Relaxed structures from a DFT study of the aqueous equilibrium [B(OH)3] + H2O ⇌ [B(OH)4]⁻ + H⁺

They can include metastable forms and fragments. Learned potentials proposed many of the starting structures.

A dissolved species (1 B, 3 H and 3 O atoms, singlet), relaxed in B3LYP-D4 in a continuum of water:
7
pbc="F F F"
B -0.001 0.001 0
O -0.41 -0.236 1.287
O -0.637 -0.616 -1.046
O 1.045 0.855 -0.241
H -1.154 -0.855 1.346
H 1.424 1.235 0.566
H -0.267 -0.384 -1.912

A dissolved species (1 B, 3 H and 3 O atoms, singlet), relaxed in B3LYP-D4 in a continuum of water:
7
pbc="F F F"
B -0.001 0.079 -0.208
O -0.645 0.694 -1.251
O -0.677 -0.137 0.967
O 1.305 -0.277 -0.435
H -1.563 0.926 -1.047
H -0.159 -0.575 1.659
H 1.739 -0.709 0.315

A dissolved species with 12 outer waters (1 B, 27 H and 15 O atoms, singlet), relaxed in B3LYP-D4 in a continuum of water:
43
pbc="F F F"
B 0.921 -0.746 -0.392
O 0.246 -0.824 0.796
O 0.29 -0.3 -1.522
O 2.242 -1.126 -0.431
H -0.699 -0.523 0.843
H 2.599 -1.44 0.441
H 0.845 -0.253 -2.356
O 4.054 -0.488 -2.419
H 3.478 -0.707 -1.65
H 4.533 0.312 -2.155
O -2.221 0.231 -2.418
H -1.341 -0.007 -2.03
H -2.389 -0.446 -3.092
O -4.115 0.103 -0.417
H -3.484 0.124 -1.178
H -4.657 -0.688 -0.561
O -2.026 -2.182 3.373
H -2.236 -3.082 3.082
H -1.041 -2.151 3.414
O -2.204 -0.134 1.517
H -2.322 -0.905 2.12
H -2.97 -0.107 0.891
O -1.29 1.873 3.142
H -0.875 2.544 2.58
H -1.656 1.202 2.514
O 0.991 2.485 -4.497
H 1.47 3.143 -3.972
H 0.047 2.565 -4.207
O 3.222 -2.039 1.943
H 3.91 -1.459 2.301
H 2.471 -1.968 2.576
O -1.658 2.582 -3.773
H -1.878 3.316 -3.178
H -1.887 1.765 -3.268
O 0.765 -1.743 3.29
H 0.598 -1.401 2.379
H 0.758 -0.931 3.854
O 0.528 0.58 4.756
H 1.333 1.118 4.795
H -0.095 1.09 4.179
O 1.66 -0.094 -3.777
H 1.498 0.842 -4.046
H 2.586 -0.132 -3.446

A dissolved species with 12 outer waters (1 B, 27 H and 15 O atoms, singlet), relaxed in B3LYP-D4 in a continuum of water:
43
pbc="F F F"
B -1.054 -0.852 0.392
O -1.067 -1.45 1.627
O -0.96 -1.614 -0.745
O -1.147 0.512 0.287
H -0.965 -2.439 1.634
H -1.105 1.022 1.14
H -0.836 -1.107 -1.601
O 1.4 3.274 1.576
H 1.896 3.916 2.107
H 0.836 3.81 0.955
O -0.278 4.409 -0.237
H -1.135 4.278 0.231
H -0.207 3.639 -0.846
O 2.261 -3.723 -2.226
H 2.561 -4.533 -2.663
H 1.409 -3.965 -1.788
O -0.716 -4.125 1.745
H -1.54 -4.595 1.947
H -0.524 -4.336 0.8
O 1.78 -1.634 -3.937
H 1.679 -1.993 -4.831
H 1.958 -2.42 -3.362
O -0.497 -0.362 -3.051
H 0.321 -0.801 -3.392
H -0.207 0.523 -2.735
O -0.906 2.029 2.495
H -0.823 1.345 3.201
H -0.014 2.418 2.348
O -0.149 -4.182 -0.959
H -0.496 -3.253 -0.942
H -0.772 -4.681 -1.511
O 0.115 1.996 -1.659
H -0.378 1.493 -0.968
H 1.052 1.927 -1.359
O -2.579 3.828 1.251
H -2.862 4.543 1.84
H -2.102 3.19 1.829
O 2.645 1.908 -0.497
H 2.317 2.348 0.323
H 2.885 1.01 -0.222
O -0.868 -0.199 4.082
H -0.014 -0.434 4.475
H -0.915 -0.717 3.244

A dissolved species with 12 outer waters (1 B, 27 H and 15 O atoms, singlet), relaxed in B3LYP-D4 in a continuum of water:
43
pbc="F F F"
B 0.4 1.395 -1.422
O 0.015 0.796 -0.253
O -0.072 0.92 -2.621
O 1.26 2.466 -1.391
H -0.672 0.071 -0.314
H 1.528 2.775 -0.484
H 0.222 1.419 -3.43
O -1.628 1.332 3.573
H -2.264 1.907 3.122
H -1.827 0.419 3.246
O 2.055 3.364 1.035
H 1.638 2.71 1.649
H 1.63 4.211 1.238
O 0.845 1.254 2.301
H 0.006 1.411 2.797
H 0.54 1.065 1.381
O 1.838 -2.684 0.56
H 2.328 -3.506 0.711
H 1.11 -2.927 -0.063
O 0.237 -1.728 -3.406
H 0.094 -0.796 -3.119
H -0.416 -1.876 -4.107
O 0.65 2.2 -4.887
H 1.221 1.625 -5.42
H 1.251 2.899 -4.527
O -1.822 -1.223 2.592
H -0.868 -1.451 2.738
H -2.353 -1.913 3.053
O 0.881 -1.515 2.874
H 1.226 -1.947 2.056
H 1.009 -0.552 2.723
O 2.112 4.032 -3.478
H 1.876 3.504 -2.678
H 3.075 3.955 -3.556
O -1.82 -1.11 -0.159
H -1.891 -1.202 0.823
H -1.356 -1.923 -0.463
O -3.345 -3.167 3.864
H -3.743 -2.846 4.689
H -4.102 -3.438 3.32
O -0.246 -3.155 -1.163
H -0.073 -2.715 -2.038
H -0.549 -4.053 -1.366

A dissolved species (1 B, 4 H and 4 O atoms, charge -1, singlet), relaxed in B3LYP-D4 in a continuum of water:
9
pbc="F F F"
B 0.001 0 0
O 0.519 1.351 -0.316
O 0.897 -0.752 0.907
O -1.324 0.268 0.607
O -0.09 -0.866 -1.198
H 1.388 1.275 -0.732
H 1.016 -0.258 1.729
H -1.741 -0.567 0.856
H -0.666 -0.452 -1.854

A dissolved species (1 B, 2 H and 3 O atoms, charge -1, singlet), relaxed in B3LYP-D4 in a continuum of water:
6
pbc="F F F"
B 0.083 0.12 -0.015
O 0.829 1.193 -0.153
O 0.479 -1.081 0.63
O -1.247 -0.024 -0.489
H 1.385 -0.997 0.957
H -1.53 0.789 -0.93

A dissolved species (1 B, 4 H and 4 O atoms, charge -1, singlet), relaxed in B3LYP-D4 in a continuum of water:
9
pbc="F F F"
B 0 0 0
O 0.508 -1.122 0.821
O 0.8 0.049 -1.245
O -1.421 -0.165 -0.381
O 0.114 1.237 0.804
H 0.042 -1.153 1.668
H 1.742 0.106 -1.033
H -1.524 -0.937 -0.954
H -0.261 1.985 0.319

A dissolved species (1 B, 4 H and 4 O atoms, charge -1, singlet), relaxed in B3LYP-D4 in a continuum of water:
9
pbc="F F F"
B 0.022 0.055 -0.171
O 0.524 -0.397 -1.48
O 0.181 -0.968 0.896
O -1.408 0.359 -0.413
O 0.801 1.24 0.258
H 0.644 1.429 1.193
H -1.831 0.637 0.411
H -0.392 -1.725 0.713
H 1.459 -0.631 -1.407

A dissolved species with 12 outer waters (1 B, 28 H and 16 O atoms, charge -1, singlet), relaxed in B3LYP-D4 in a continuum of water:
45
pbc="F F F"
B -0.238 0.403 0.862
O 0.105 -0.873 1.53
O 0.484 0.418 -0.449
O -1.673 0.55 0.586
O 0.182 1.517 1.727
H -0.288 -0.918 2.428
H 1.416 0.175 -0.342
H -2.018 -0.156 0.006
H -0.143 2.365 1.36
O -0.485 -0.74 -2.668
H -0.134 -0.293 -1.85
H 0.037 -1.576 -2.693
O -2.636 -1.498 -1.197
H -3.499 -1.521 -1.637
H -1.974 -1.241 -1.888
O 0.323 2.768 -1.81
H 0.426 1.917 -1.313
H -0.09 2.493 -2.656
O 2.87 1.667 1.848
H 3.157 2.151 1.059
H 1.872 1.659 1.795
O -1.151 -0.925 4.054
H -1.516 -1.797 4.264
H -1.919 -0.4 3.716
O -0.742 1.556 -4.152
H -0.105 1.604 -4.88
H -0.607 0.663 -3.752
O 3.249 -1.729 -1.144
H 3.123 -1.514 -0.181
H 4.054 -2.267 -1.178
O -0.765 3.901 0.437
H -0.437 3.603 -0.446
H -0.249 4.696 0.64
O 2.816 -1.112 1.474
H 1.827 -1.132 1.553
H 3.013 -0.155 1.598
O -0.705 -3.072 0.137
H -0.384 -2.296 0.667
H -1.505 -2.72 -0.303
O -3.115 0.543 2.833
H -2.603 0.593 1.975
H -3.177 1.458 3.147
O 0.981 -3.033 -2.096
H 0.416 -3.119 -1.291
H 1.807 -2.607 -1.767

A dissolved species with 12 outer waters (1 B, 28 H and 16 O atoms, charge -1, singlet), relaxed in B3LYP-D4 in a continuum of water:
45
pbc="F F F"
B 0.053 0.418 0.437
O 0.414 -0.539 1.514
O 0.884 0.105 -0.748
O -1.378 0.316 0.075
O 0.303 1.782 0.933
H -0.053 -0.324 2.349
H 1.806 0.41 -0.605
H -1.636 -0.579 -0.244
H 0.001 2.45 0.303
O 1.172 2.179 3.48
H 0.54 1.561 3.897
H 0.882 2.152 2.534
O -2.195 -2.209 -0.799
H -1.552 -2.674 -0.219
H -1.782 -2.225 -1.693
O 3.543 0.849 -0.159
H 3.412 0.663 0.805
H 3.663 1.808 -0.216
O 2.903 0.112 2.417
H 2.582 0.889 2.92
H 2.05 -0.255 2.068
O 1.337 -2.504 -1.455
H 1.211 -1.554 -1.199
H 0.932 -2.977 -0.701
O -2.882 0.978 2.213
H -3.669 0.413 2.217
H -2.375 0.716 1.395
O -0.233 0.626 -3.143
H 0.233 0.471 -2.276
H -1.025 1.147 -2.876
O -0.782 -2.127 -3.231
H -0.679 -1.152 -3.316
H 0.011 -2.385 -2.704
O -2.291 1.988 -1.833
H -2.005 1.396 -1.085
H -3.205 1.729 -2.024
O 1.438 2.016 -4.813
H 1.532 1.466 -5.605
H 0.826 1.507 -4.225
O -0.893 0.241 3.924
H -1.705 0.497 3.416
H -1.172 -0.453 4.539
O -0.142 -3.092 0.877
H -0.146 -3.661 1.66
H 0.074 -2.171 1.196

A dissolved species with 12 outer waters (1 B, 28 H and 16 O atoms, charge -1, singlet), relaxed in B3LYP-D4 in a continuum of water:
45
pbc="F F F"
B -0.132 -0.074 -0.182
O 0.703 -1.045 0.569
O 0.261 -0.133 -1.609
O -1.574 -0.412 -0.089
O 0.084 1.258 0.397
H 0.508 -1.01 1.531
H 1.217 0.053 -1.734
H -1.774 -1.284 -0.493
H -0.457 1.951 -0.035
O 3.392 -0.634 0.463
H 2.416 -0.801 0.536
H 3.576 0.064 1.132
O 2.993 0.408 -2.008
H 3.253 0.088 -1.104
H 3.126 1.367 -1.983
O 3.778 1.346 2.402
H 4.156 2.154 2.024
H 2.826 1.562 2.57
O 1.099 1.692 2.786
H 0.736 2.504 3.17
H 0.68 1.597 1.877
O -3.564 1.379 -0.413
H -2.851 0.694 -0.304
H -4.003 1.419 0.449
O 0.338 -3.651 -0.014
H 0.288 -4.111 0.837
H 0.504 -2.696 0.217
O -2.058 -2.961 -1.245
H -1.696 -2.667 -2.112
H -1.272 -3.339 -0.787
O -0.698 -1.883 -3.421
H -1.206 -1.349 -4.05
H -0.322 -1.227 -2.774
O -0.808 1.8 -3.196
H -0.076 2.127 -3.741
H -0.41 1.084 -2.633
O -1.54 3.224 -0.924
H -1.273 2.859 -1.799
H -2.35 2.709 -0.703
O -2.467 -0.571 2.467
H -2.17 -0.535 1.518
H -3.025 -1.361 2.527
O 0.143 -0.867 3.366
H -0.819 -0.79 3.17
H 0.469 0.06 3.347
